Relaxed structures from a DFT study of the gas-phase protolysis Co(tmeda)Cl2 + CH3OH → Co(tmeda)(CH3O)Cl + HCl; tmeda: tetramethylethylenediamine

They can include metastable forms and fragments. Learned potentials proposed many of the starting structures.

A free molecule (7 C, 1 Cl, 1 Co, 19 H, 2 N and 1 O atoms, quartet), relaxed in ωB97X-D3(BJ):
31
pbc="F F F"
Co 0.761 -0.616 0.738
C -2.009 -1.004 -0.21
H -2.018 -1.98 0.292
H -3.051 -0.682 -0.396
H -1.482 -1.133 -1.164
N -1.3 -0.034 0.638
C -1.932 0.041 1.964
H -2.972 0.41 1.89
H -1.341 0.7 2.613
H -1.935 -0.958 2.419
C -1.243 1.299 0.007
H -2.23 1.581 -0.405
H -1 2.026 0.794
C -0.185 1.355 -1.09
H -0.415 0.615 -1.869
H -0.197 2.352 -1.571
N 1.154 1.039 -0.559
C 1.731 2.173 0.176
H 2.692 1.868 0.61
H 1.883 3.041 -0.494
H 1.083 2.462 1.012
C 2.06 0.616 -1.637
H 3.042 0.38 -1.205
H 2.181 1.413 -2.394
H 1.669 -0.301 -2.097
C 0.707 -3.336 -0.159
H 1.407 -4.041 -0.65
H 0.717 -3.579 0.924
H -0.31 -3.584 -0.538
O 1.062 -2.012 -0.426
Cl 1.472 -0.111 2.786

The reactants' complex (7 C, 2 Cl, 1 Co, 20 H, 2 N and 1 O atoms, quartet), relaxed in ωB97X-D3(BJ):
33
pbc="F F F"
Co -0.927 -0.278 0.083
C 1.492 -0.436 1.887
H 0.822 -0.306 2.745
H 1.482 -1.496 1.599
H 2.518 -0.137 2.174
N 0.997 0.384 0.769
C 0.866 1.788 1.198
H 1.837 2.176 1.557
H 0.123 1.845 2.002
H 0.503 2.403 0.365
C 1.895 0.271 -0.401
H 2.719 1.004 -0.329
H 2.355 -0.726 -0.383
C 1.138 0.468 -1.709
H 1.842 0.403 -2.561
H 0.677 1.466 -1.729
N 0.049 -0.516 -1.848
C 0.563 -1.88 -2.049
H 1.203 -1.929 -2.951
H -0.285 -2.566 -2.16
H 1.131 -2.22 -1.175
C -0.823 -0.157 -2.976
H -1.667 -0.86 -3.015
H -0.269 -0.205 -3.933
H -1.226 0.851 -2.822
Cl -1.316 -2.466 0.609
Cl -2.155 1.549 -0.425
C -2.828 0.54 2.648
H -2.709 1.62 2.498
H -3.625 0.19 1.974
H -3.106 0.338 3.697
O -1.578 -0.076 2.335
H -1.696 -1.042 2.324
